Relaxed surfaces of Ga2Si2O7 (C2/c)

Miller indices refer to the conventional cell with roughly a = 7.1 Å, b = 7.9 Å, c = 9.7 Å, beta = 111.5°. A slab's termination, or an adsorbate's site, needn't be the most stable one. Unless it was free, the lattice is the bulk crystal's, which may come from another functional.

A (100) slab (16 Ga, 56 O and 16 Si atoms), relaxed in r2SCAN:
88
Lattice="7.9307 0 0 0 9.5586 0 0 0 28.5211" pbc="T T F"
O 4.625 2.915 7.448
O 3.308 7.694 7.448
O 2.255 0.709 7.478
O 5.678 5.489 7.478
Ga 3.464 1.835 8.229
Ga 4.469 6.614 8.229
Si 5.104 4.203 8.278
Si 2.83 8.982 8.278
O 4.237 0.14 8.894
O 3.696 4.919 8.894
O 6.081 3.78 9.51
O 1.852 8.559 9.51
O 3.207 2.129 10.104
O 4.726 6.908 10.104
Ga 4.489 0.559 10.715
O 0.622 1.771 10.674
Ga 3.445 5.338 10.715
O 7.311 6.55 10.674
O 1.799 4.213 10.807
O 6.134 8.992 10.807
Si 1.941 2.588 11.049
Si 5.993 7.367 11.049
Si 5.878 3.497 11.095
Si 2.056 8.277 11.095
O 5.755 1.855 11.272
O 2.178 6.634 11.272
Ga 7.379 0.671 11.486
Ga 0.555 5.45 11.486
O 4.607 4.304 11.654
O 3.327 9.083 11.654
O 7.207 3.989 11.935
O 0.727 8.768 11.935
O 2.401 2.372 12.59
O 5.533 7.152 12.59
O 7.226 0.735 13.388
O 0.708 5.514 13.388
O 4.653 0.466 13.906
Ga 7.38 4.067 13.859
O 3.28 5.245 13.906
Ga 0.554 8.846 13.859
Si 2.004 2.17 14.145
O 5.825 2.871 14.053
Si 5.929 6.95 14.145
O 2.108 7.65 14.053
Si 5.97 1.253 14.323
Si 1.964 6.032 14.323
O 1.86 0.552 14.416
O 6.073 5.332 14.416
O 0.688 2.958 14.563
Ga 4.519 4.136 14.609
O 7.245 7.737 14.563
Ga 3.414 8.915 14.609
O 3.26 2.688 15.08
O 4.673 7.467 15.08
O 6.366 1.051 15.879
O 1.567 5.83 15.879
O 4.692 4.213 16.533
O 3.241 8.993 16.533
O 7.292 3.899 16.814
O 0.642 8.678 16.814
Ga 3.413 2.753 16.982
Ga 4.52 7.532 16.982
O 1.79 1.568 17.197
O 6.143 6.348 17.197
Si 5.906 0.835 17.42
Si 6.021 4.705 17.374
Si 2.027 5.615 17.42
Si 1.912 9.484 17.374
O 2.169 3.99 17.661
O 5.764 8.769 17.661
O 4.588 1.652 17.794
Ga 0.523 2.864 17.753
O 3.346 6.431 17.794
Ga 7.41 7.644 17.753
O 7.172 1.295 18.364
O 0.761 6.074 18.364
O 5.818 4.422 18.958
O 2.116 9.202 18.958
O 0.272 3.283 19.575
O 7.661 8.062 19.575
Ga 7.43 1.588 20.239
Si 6.795 4 20.19
Ga 0.504 6.367 20.239
Si 1.138 8.779 20.19
O 0.66 0.508 21.02
O 6.221 2.714 20.991
O 7.274 5.287 21.02
O 1.713 7.493 20.991

A (11-1) slab (12 Ga, 42 O and 12 Si atoms), relaxed in r2SCAN:
66
Lattice="5.2713 0 0 2.1548 9.1601 0 0 0 28.1672" pbc="T T F"
O 4.508 2.11 7.095
O 5.736 6.827 7.093
O 1.194 0.046 7.268
O 2.228 4.609 7.275
Ga 3.699 3.624 7.759
Ga 4.846 8.26 7.845
Si 5.367 1.026 7.97
Si 6.396 5.612 7.96
O 5.099 4.696 8.566
O 4.153 0.149 8.813
O 0.942 1.879 9.06
O 1.882 6.313 9.229
O 4.331 7.612 9.453
O 3.317 3.073 9.561
Si 3.073 6.901 10.126
Si 1.914 2.458 10.197
Ga 4.679 4.14 10.486
Ga 6.068 9.116 10.775
O 1.095 3.613 10.947
O 3.68 5.657 11.011
O 2.373 1.156 11.101
O 2.4 8.054 11.09
O 4.972 1.157 11.931
O 5.067 8.096 12.069
Ga 1.29 0.034 12.25
O 3.812 3.488 12.194
O 6.541 5.895 12.498
Ga 2.87 5.065 12.708
Si 4.495 2.266 13.062
Si 5.532 6.938 13.15
O 5.846 2.852 13.739
O 4.161 6.176 13.654
O 3.228 8.952 14.039
O 3.503 1.612 14.128
O 6.157 7.712 14.428
O 2.571 4.388 14.513
Si 1.2 3.625 15.018
Si 2.237 8.297 15.106
Ga 3.862 5.498 15.459
O 5.462 4.669 15.669
Ga 3.287 1.37 15.917
O 2.92 7.075 15.973
O 1.665 2.467 16.098
O 4.876 0.247 16.236
O 2.204 0.248 17.066
O 4.332 2.509 17.077
O 3.052 4.907 17.156
O 5.637 6.95 17.221
Ga 0.664 1.447 17.393
Ga 2.053 6.423 17.682
Si 3.658 3.662 18.041
Si 4.818 8.106 17.97
O 3.415 7.491 18.606
O 2.4 2.951 18.714
O 4.85 4.25 18.938
O 5.789 8.684 19.108
O 0.423 1.255 19.354
O 1.632 5.867 19.601
Si 4.481 0.378 20.197
Si 5.607 4.951 20.208
Ga 1.886 2.304 20.322
Ga 3.033 6.939 20.408
O 3.383 1.357 20.9
O 4.504 5.954 20.892
O 0.996 3.736 21.074
O 2.224 8.453 21.072

A (11-1) slab (16 Ga, 56 O and 16 Si atoms), relaxed in r2SCAN with the first 32 atoms held:
88
Lattice="5.2713 0 0 2.1548 9.1601 0 0 0 33.2006" pbc="T T F"
Si 4.466 2.295 13.097
Si 5.544 6.875 13.097
O 4.161 6.164 13.641
O 5.775 2.918 13.82
O 3.309 8.906 14.044
O 3.423 1.658 14.123
O 6.228 7.645 14.347
O 2.57 4.4 14.526
Si 1.187 3.689 15.071
Si 2.265 8.268 15.07
Ga 3.85 5.477 15.473
O 5.511 4.794 15.724
Ga 3.261 1.403 15.912
O 2.943 7.071 15.981
O 4.869 0.266 16.125
O 1.649 2.542 16.164
O 2.233 0.265 17.037
O 4.284 2.541 17.076
O 3.094 4.896 17.22
Ga 0.621 1.403 17.289
O 5.797 7.173 17.476
Ga 2.187 6.49 17.727
Si 3.772 3.698 18.131
Si 4.85 8.278 18.13
O 3.467 7.567 18.674
O 5.081 4.322 18.853
O 0.459 1.149 19.077
O 2.728 3.061 19.157
O 5.533 9.049 19.381
O 1.876 5.803 19.56
Si 4.687 0.512 20.103
Si 5.764 5.092 20.104
O 4.505 2.095 7.099
O 5.74 6.819 7.091
O 1.193 0.037 7.247
O 2.229 4.606 7.284
Ga 3.695 3.609 7.76
Ga 4.844 8.252 7.836
Si 5.368 1.006 7.966
Si 6.391 5.604 7.964
O 5.097 4.68 8.562
O 4.159 0.134 8.821
O 0.955 1.845 9.058
O 1.852 6.301 9.251
O 4.299 7.596 9.422
O 3.316 3.059 9.562
Si 3.061 6.893 10.123
Si 1.916 2.435 10.195
Ga 4.681 4.134 10.478
Ga 6.093 9.125 10.797
O 1.081 3.572 10.947
O 3.683 5.651 11
O 2.386 1.143 11.109
O 2.411 8.051 11.104
O 4.981 1.156 11.999
O 5.081 8.057 12.036
O 3.801 3.488 12.186
Ga 1.313 0.02 12.259
O 6.521 5.811 12.437
Ga 2.877 5.06 12.7
Ga 3.16 6.907 20.501
O 4.787 6.156 20.764
Ga 2.569 2.787 20.941
O 2.236 8.479 21.015
O 4.172 1.651 21.201
O 0.956 3.91 21.165
O 1.496 1.664 22.092
O 3.626 3.916 22.097
O 2.354 6.316 22.201
O 4.957 8.395 22.254
Ga 5.215 2.842 22.403
Ga 6.627 7.833 22.723
Si 1.966 0.372 23.005
Si 2.976 5.074 23.078
O 2.721 8.908 23.639
O 1.738 4.371 23.779
O 4.185 5.666 23.95
O 2.927 0.962 24.143
O 4.995 2.673 24.379
O 6.211 7.287 24.639
Si 3.786 1.8 25.234
Si 4.917 6.363 25.237
Ga 1.193 3.715 25.364
Ga 2.342 8.358 25.441
O 3.808 7.361 25.917
O 2.689 2.77 25.954
O 4.648 0.712 26.102
O 5.568 5.148 26.11

A (100) slab (24 Ga, 84 O and 24 Si atoms), relaxed in r2SCAN with the first 44 atoms held:
132
Lattice="7.9307 0 0 0 9.5586 0 0 0 34.9333" pbc="T T F"
Si 5.948 1.261 14.312
Si 1.983 6.04 14.312
O 1.839 0.56 14.47
O 6.092 5.339 14.47
O 0.659 2.976 14.619
O 7.272 7.755 14.619
Ga 4.518 4.139 14.674
Ga 3.413 8.919 14.674
O 3.242 2.696 15.139
O 4.689 7.476 15.139
O 6.364 1.054 15.864
O 1.567 5.833 15.864
O 4.689 4.191 16.588
O 3.242 8.97 16.588
Ga 3.413 2.748 17.053
O 7.272 3.911 17.109
Ga 4.518 7.527 17.053
O 0.659 8.69 17.109
O 1.839 1.548 17.257
O 6.092 6.328 17.257
Si 5.948 0.847 17.416
Si 1.983 5.627 17.416
Si 5.948 4.704 17.518
Si 1.982 9.484 17.518
O 2.127 4.003 17.676
O 5.804 8.783 17.676
O 4.624 1.64 17.825
O 3.306 6.42 17.825
Ga 0.552 2.804 17.88
Ga 7.378 7.583 17.88
O 7.207 1.361 18.345
O 0.723 6.14 18.345
O 5.533 4.498 19.07
O 2.398 9.277 19.07
O 0.723 2.855 19.794
O 7.207 7.634 19.794
Ga 7.378 1.412 20.259
O 3.306 2.576 20.315
Ga 0.552 6.191 20.259
O 4.624 7.355 20.315
O 5.804 0.213 20.463
O 2.127 4.992 20.463
Si 5.948 4.291 20.622
Si 1.982 9.07 20.622
O 2.254 0.731 7.501
O 4.613 2.936 7.47
O 5.677 5.51 7.501
O 3.318 7.715 7.47
Ga 3.458 1.857 8.262
Si 5.1 4.223 8.296
Ga 4.473 6.636 8.262
Si 2.831 9.002 8.296
O 4.238 0.162 8.913
O 3.693 4.941 8.913
O 6.08 3.795 9.525
O 1.851 8.574 9.525
O 3.205 2.138 10.144
O 4.726 6.917 10.144
Ga 4.487 0.569 10.736
O 0.623 1.785 10.691
Ga 3.444 5.348 10.736
O 7.308 6.564 10.691
O 1.802 4.221 10.83
O 6.129 9 10.83
Si 1.937 2.598 11.089
Si 5.874 3.508 11.108
Si 5.994 7.377 11.089
Si 2.057 8.287 11.108
O 5.755 1.866 11.283
O 2.176 6.645 11.283
Ga 7.377 0.681 11.491
Ga 0.554 5.46 11.491
O 4.604 4.312 11.669
O 3.326 9.091 11.669
O 7.205 4 11.946
O 0.726 8.779 11.946
O 2.364 2.387 12.641
O 5.566 7.167 12.641
O 7.209 0.741 13.386
O 0.722 5.52 13.386
O 4.625 0.472 13.921
Ga 7.375 4.081 13.86
O 3.306 5.251 13.921
Ga 0.556 8.86 13.86
O 5.808 2.883 14.06
O 2.123 7.663 14.06
Si 1.981 2.183 14.205
Si 5.949 6.963 14.205
Si 1.984 3.368 20.728
Si 5.947 8.148 20.728
O 6.089 2.668 20.873
O 1.842 7.447 20.873
O 0.659 0.301 21.013
O 7.272 5.08 21.013
Ga 4.522 1.471 21.073
Ga 3.409 6.25 21.073
O 3.244 0.031 21.547
O 4.687 4.811 21.547
O 1.601 3.164 22.292
O 6.33 7.943 22.292
O 4.691 1.552 22.987
O 3.239 6.331 22.987
O 7.292 1.24 23.264
O 0.639 6.019 23.264
Ga 3.412 0.091 23.443
Ga 4.519 4.87 23.443
O 6.141 3.685 23.65
O 1.79 8.465 23.65
Si 6.022 2.044 23.825
Si 2.028 2.954 23.845
Si 1.908 6.823 23.825
Si 5.903 7.733 23.845
O 2.163 1.331 24.103
O 5.767 6.11 24.103
Ga 0.521 0.204 24.198
O 3.343 3.767 24.242
Ga 7.409 4.983 24.198
O 4.588 8.546 24.242
O 0.76 3.414 24.789
O 7.17 8.193 24.789
O 5.817 1.757 25.409
O 2.114 6.536 25.409
O 0.272 0.611 26.02
O 7.658 5.39 26.02
Si 6.796 1.329 26.637
Si 1.134 6.108 26.637
Ga 0.507 3.695 26.671
Ga 7.423 8.474 26.671
O 6.219 0.042 27.433
O 1.712 4.821 27.433
O 7.283 2.616 27.463
O 0.647 7.395 27.463
